Relaxed structures from a DFT study of these cases:
- the added Cu atom (originally bonded to 3 Cu) carrying 2 Me2amd (Me2amd = N,N'-dimethylacetamidinate) on Cu(111) with an adatom
- the reaction Cu(Me2amd)2* → Cu(Me2amd)2(g) (Me2amd = N,N'-dimethylacetamidinate) at the added Cu atom (originally bonded to 3 Cu) on Cu(111) with an adatom
- the etch reaction Cu(s) + 2 H(Me2amd)(g) → Cu(Me2amd)2(g) + H2(g) (Me2amd = N,N'-dimethylacetamidinate) of bulk Cu (Fm-3m)
- the reaction Cu* + 2 H(Me2amd)(g) → Cu(Me2amd)2(g) + H2(g) (Me2amd = N,N'-dimethylacetamidinate) at the added Cu atom (originally bonded to 3 Cu) on Cu(111) with an adatom
- the reaction Cu(Me2amd)* + H(Me2amd)(g) → Cu(Me2amd)2* + 0.5 H2(g) (Me2amd = N,N'-dimethylacetamidinate) at the added Cu atom (originally bonded to 3 Cu) on Cu(111) with an adatom
- the added Cu atom (originally bonded to 3 Cu) carrying 1 Me2amd (Me2amd = N,N'-dimethylacetamidinate) on Cu(111) with an adatom

They can include metastable forms and reference structures, such as a clean host or a free molecule. Learned potentials proposed many of the starting structures, and made any amorphous part.

A slab (C8Cu76H18N4), relaxed in r2SCAN+rVV10 with the first 25 atoms held:
106
Lattice="12.5875 0 0 6.2938 10.9011 0 0 0 25" pbc="T T F"
Cu 1.259 0.727 6
Cu 3.776 0.727 6
Cu 6.294 0.727 6
Cu 8.811 0.727 6
Cu 11.329 0.727 6
Cu 2.518 2.907 6
Cu 5.035 2.907 6
Cu 7.553 2.907 6
Cu 10.07 2.907 6
Cu 12.588 2.907 6
Cu 3.776 5.087 6
Cu 6.294 5.087 6
Cu 8.811 5.087 6
Cu 11.329 5.087 6
Cu 13.846 5.087 6
Cu 5.035 7.267 6
Cu 7.553 7.267 6
Cu 10.07 7.267 6
Cu 12.588 7.267 6
Cu 15.105 7.267 6
Cu 6.294 9.448 6
Cu 8.811 9.448 6
Cu 11.329 9.448 6
Cu 13.846 9.448 6
Cu 16.364 9.448 6
Cu 10.074 1.449 8.024
Cu 2.507 1.46 8.016
Cu 5.026 1.456 8.022
Cu 7.547 1.455 8.016
Cu 12.586 1.455 8.021
Cu 3.766 3.637 8.016
Cu 6.285 3.626 8.005
Cu 8.837 3.647 8.048
Cu 13.835 3.641 8.023
Cu 7.54 5.819 8.028
Cu 15.111 5.813 8.021
Cu 8.799 8.022 8.03
Cu 13.85 7.992 8.024
Cu 16.372 7.991 8.026
Cu 10.072 10.181 8.016
Cu 12.582 10.175 8.018
Cu 15.105 10.172 8.026
Cu 17.626 10.166 8.026
Cu 11.309 3.646 8.076
Cu 5.064 5.829 8.076
Cu 10.095 5.801 8.068
Cu 12.571 5.824 8.071
Cu 6.32 7.98 8.123
Cu 11.324 7.961 8.067
Cu 7.547 10.148 8.074
Cu 8.824 6.594 9.945
Cu 2.531 0.038 10.034
Cu 8.796 2.143 10.032
Cu 5.008 4.323 10.036
Cu 7.512 4.308 9.991
Cu 13.873 6.544 10.049
Cu 12.611 8.748 10.033
Cu 10.085 8.768 10.027
Cu 5.039 0.011 10.057
Cu 12.565 0.023 10.05
Cu 3.766 2.183 10.06
Cu 6.282 2.165 10.055
Cu 11.324 2.172 10.061
Cu 13.837 2.186 10.059
Cu 12.601 4.347 10.062
Cu 15.098 4.361 10.057
Cu 16.357 6.543 10.061
Cu 15.108 8.722 10.066
Cu 17.592 8.733 10.062
Cu 13.845 10.899 10.06
Cu 16.358 10.898 10.066
Cu 10.023 4.358 10.239
Cu 11.326 6.556 10.246
Cu 6.31 6.502 10.252
Cu 7.563 8.736 10.257
Cu 8.229 5.537 12.005
N 9.892 4.579 12.336
N 11.307 6.416 12.256
N 6.574 6.502 12.345
H 12.154 8.315 12.341
N 7.456 8.648 12.264
H 8.667 10.339 12.343
H 8.827 2.788 12.465
H 5.551 4.687 12.474
C 10.813 5.411 12.928
C 6.837 7.716 12.937
H 10.487 2.655 13.032
C 9.608 3.309 13.023
C 5.615 5.623 13.032
H 4.61 6.061 13.044
C 12.103 7.415 12.961
C 7.918 9.841 12.965
H 13.133 7.08 13.126
H 7.107 10.561 13.13
H 11.655 7.703 13.917
H 8.394 9.604 13.921
H 9.252 3.45 14.049
H 5.915 5.383 14.058
C 11.247 5.091 14.332
C 6.352 7.929 14.344
H 11.666 4.083 14.356
H 5.266 7.809 14.369
H 12.003 5.779 14.694
H 6.591 8.918 14.716
H 10.4 5.102 15.021
H 6.77 7.184 15.024

A slab (C8Cu76H18N4), relaxed in r2SCAN+rVV10 with the first 25 atoms held:
106
Lattice="12.5875 0 0 6.2938 10.9011 0 0 0 25" pbc="T T F"
Cu 1.259 0.727 6
Cu 3.776 0.727 6
Cu 6.294 0.727 6
Cu 8.811 0.727 6
Cu 11.329 0.727 6
Cu 2.518 2.907 6
Cu 5.035 2.907 6
Cu 7.553 2.907 6
Cu 10.07 2.907 6
Cu 12.588 2.907 6
Cu 3.776 5.087 6
Cu 6.294 5.087 6
Cu 8.811 5.087 6
Cu 11.329 5.087 6
Cu 13.846 5.087 6
Cu 5.035 7.267 6
Cu 7.553 7.267 6
Cu 10.07 7.267 6
Cu 12.588 7.267 6
Cu 15.105 7.267 6
Cu 6.294 9.448 6
Cu 8.811 9.448 6
Cu 11.329 9.448 6
Cu 13.846 9.448 6
Cu 16.364 9.448 6
Cu 5.03 1.449 8.017
Cu 2.507 1.46 8.017
Cu 12.575 1.46 8.023
Cu 6.263 3.63 8.03
Cu 13.844 3.635 8.021
Cu 7.542 5.823 8.028
Cu 10.071 5.785 8.049
Cu 12.593 5.812 8.025
Cu 15.113 5.815 8.026
Cu 8.813 8.005 8.006
Cu 11.325 7.997 8.017
Cu 13.848 7.995 8.027
Cu 16.37 7.989 8.026
Cu 7.545 10.182 8.016
Cu 10.064 10.18 8.022
Cu 12.584 10.178 8.018
Cu 15.109 10.172 8.023
Cu 17.626 10.17 8.021
Cu 7.579 1.474 8.067
Cu 10.053 1.463 8.073
Cu 8.835 3.619 8.069
Cu 11.307 3.645 8.078
Cu 3.797 3.652 8.075
Cu 5.061 5.799 8.123
Cu 6.295 7.962 8.075
Cu 7.512 4.325 9.945
Cu 3.751 2.15 10.035
Cu 6.261 2.144 10.028
Cu 15.074 4.368 10.05
Cu 8.836 6.601 9.992
Cu 11.353 6.572 10.033
Cu 7.571 8.764 10.037
Cu 13.835 10.866 10.031
Cu 16.374 10.876 10.049
Cu 2.51 0.008 10.06
Cu 12.584 0.006 10.057
Cu 11.346 2.175 10.064
Cu 13.837 2.185 10.059
Cu 12.591 4.368 10.063
Cu 13.846 6.546 10.067
Cu 16.338 6.562 10.061
Cu 10.078 8.739 10.056
Cu 12.589 8.722 10.06
Cu 15.106 8.717 10.066
Cu 17.617 8.726 10.06
Cu 11.322 10.892 10.057
Cu 8.797 2.175 10.248
Cu 10.047 4.4 10.244
Cu 6.336 6.551 10.25
Cu 5.029 4.345 10.257
Cu 8.112 5.375 12.006
H 7.717 0.544 12.314
N 8.894 2.262 12.26
N 9.767 4.411 12.336
N 5.038 4.497 12.264
H 4.214 2.589 12.378
N 6.456 6.331 12.352
H 10.819 6.211 12.454
H 7.549 8.104 12.491
C 9.485 3.206 12.939
C 5.513 5.516 12.929
C 8.426 1.07 12.959
C 4.214 3.515 12.961
H 3.171 3.841 13.045
C 10.728 5.286 13.027
C 6.747 7.601 13.035
H 5.88 8.271 13.023
H 11.724 4.83 13.065
H 9.244 0.373 13.174
H 7.901 1.311 13.888
H 4.601 3.275 13.956
H 10.415 5.55 14.043
H 7.079 7.46 14.07
C 5.03 5.869 14.308
H 4.642 6.89 14.299
C 9.921 3.02 14.367
H 11.011 3.084 14.418
H 4.238 5.211 14.647
H 9.62 2.059 14.767
H 9.525 3.81 15.007
H 5.846 5.846 15.034

A slab (C8Cu76H18N4), relaxed in r2SCAN+rVV10 with the first 25 atoms held:
106
Lattice="12.5875 0 0 6.2938 10.9011 0 0 0 25" pbc="T T F"
Cu 1.259 0.727 6
Cu 3.776 0.727 6
Cu 6.294 0.727 6
Cu 8.811 0.727 6
Cu 11.329 0.727 6
Cu 2.518 2.907 6
Cu 5.035 2.907 6
Cu 7.553 2.907 6
Cu 10.07 2.907 6
Cu 12.588 2.907 6
Cu 3.776 5.087 6
Cu 6.294 5.087 6
Cu 8.811 5.087 6
Cu 11.329 5.087 6
Cu 13.846 5.087 6
Cu 5.035 7.267 6
Cu 7.553 7.267 6
Cu 10.07 7.267 6
Cu 12.588 7.267 6
Cu 15.105 7.267 6
Cu 6.294 9.448 6
Cu 8.811 9.448 6
Cu 11.329 9.448 6
Cu 13.846 9.448 6
Cu 16.364 9.448 6
Cu 2.504 1.455 8.017
Cu 5.028 1.452 8.02
Cu 12.578 1.454 8.022
Cu 3.765 3.634 8.016
Cu 6.283 3.625 8.003
Cu 13.837 3.633 8.022
Cu 7.542 5.822 8.028
Cu 10.074 5.789 8.04
Cu 12.595 5.812 8.023
Cu 15.113 5.814 8.024
Cu 8.797 8.02 8.036
Cu 11.328 7.996 8.012
Cu 13.85 7.994 8.027
Cu 16.372 7.992 8.026
Cu 10.068 10.181 8.018
Cu 12.585 10.179 8.018
Cu 15.108 10.174 8.023
Cu 17.625 10.169 8.024
Cu 7.576 1.476 8.073
Cu 10.052 1.465 8.074
Cu 8.836 3.624 8.077
Cu 11.308 3.645 8.076
Cu 5.063 5.829 8.075
Cu 6.318 7.979 8.122
Cu 7.543 10.146 8.072
Cu 2.529 0.025 10.034
Cu 12.568 0.016 10.05
Cu 6.25 2.168 10.047
Cu 4.994 4.324 10.036
Cu 7.495 4.32 9.969
Cu 8.843 6.585 9.967
Cu 11.361 6.573 10.027
Cu 10.104 8.743 10.036
Cu 13.835 10.875 10.034
Cu 5.035 0.003 10.057
Cu 3.755 2.176 10.061
Cu 11.346 2.18 10.063
Cu 13.837 2.185 10.06
Cu 12.597 4.369 10.06
Cu 15.091 4.36 10.059
Cu 13.856 6.542 10.064
Cu 16.352 6.543 10.059
Cu 12.596 8.725 10.062
Cu 15.104 8.715 10.067
Cu 17.592 8.729 10.062
Cu 16.365 10.884 10.053
Cu 10.053 4.407 10.239
Cu 6.305 6.496 10.248
Cu 8.797 2.186 10.253
Cu 7.568 8.72 10.257
Cu 8.176 5.457 12.003
N 8.903 2.299 12.263
N 9.799 4.44 12.338
N 6.553 6.471 12.349
N 7.447 8.613 12.265
H 7.677 0.62 12.357
H 8.687 10.28 12.378
H 5.535 4.652 12.483
H 10.844 6.245 12.46
C 9.533 3.227 12.93
C 6.8 7.693 12.928
C 8.44 1.108 12.968
H 11.775 4.862 13.021
C 10.774 5.308 13.018
C 5.583 5.597 13.029
H 4.575 6.027 13.014
C 7.893 9.812 12.966
H 9.247 0.381 13.118
H 7.089 10.551 13.066
H 7.982 1.346 13.933
H 10.484 5.551 14.046
H 8.306 9.588 13.954
H 5.866 5.374 14.063
C 10.035 3.007 14.331
H 11.12 3.134 14.345
H 5.179 7.755 14.306
C 6.255 7.937 14.309
H 6.424 8.955 14.641
H 9.806 2.013 14.698
H 9.62 3.745 15.022
H 6.691 7.25 15.038

A molecule (C8CuH18N4, net moment 1 μB), relaxed in r2SCAN+rVV10:
31
C8CuH18N4
Cu 0.005 0.009 0.005
N 1.137 -1.177 -1.104
C 1.445 -2.534 -1.456
C 1.784 -0.133 -1.601
C 2.902 -0.254 -2.588
N 1.311 1.001 -1.109
C 1.819 2.303 -1.445
H 0.788 -3.203 -0.903
H 2.478 -2.815 -1.208
H 1.295 -2.741 -2.525
H 3.299 0.717 -2.875
H 2.556 -0.771 -3.486
H 3.711 -0.855 -2.168
H 2.873 2.437 -1.164
H 1.726 2.535 -2.514
H 1.245 3.054 -0.903
N -1.125 1.196 1.121
C -1.431 2.562 1.445
C -1.779 0.152 1.606
C -2.91 0.212 2.584
N -1.306 -0.981 1.107
C -1.825 -2.272 1.46
H -0.736 3.213 0.914
H -2.445 2.859 1.143
H -1.323 2.782 2.515
H -2.684 -0.402 3.458
H -3.816 -0.199 2.134
H -3.113 1.229 2.91
H -2.9 -2.371 1.253
H -1.312 -3.034 0.874
H -1.669 -2.519 2.52
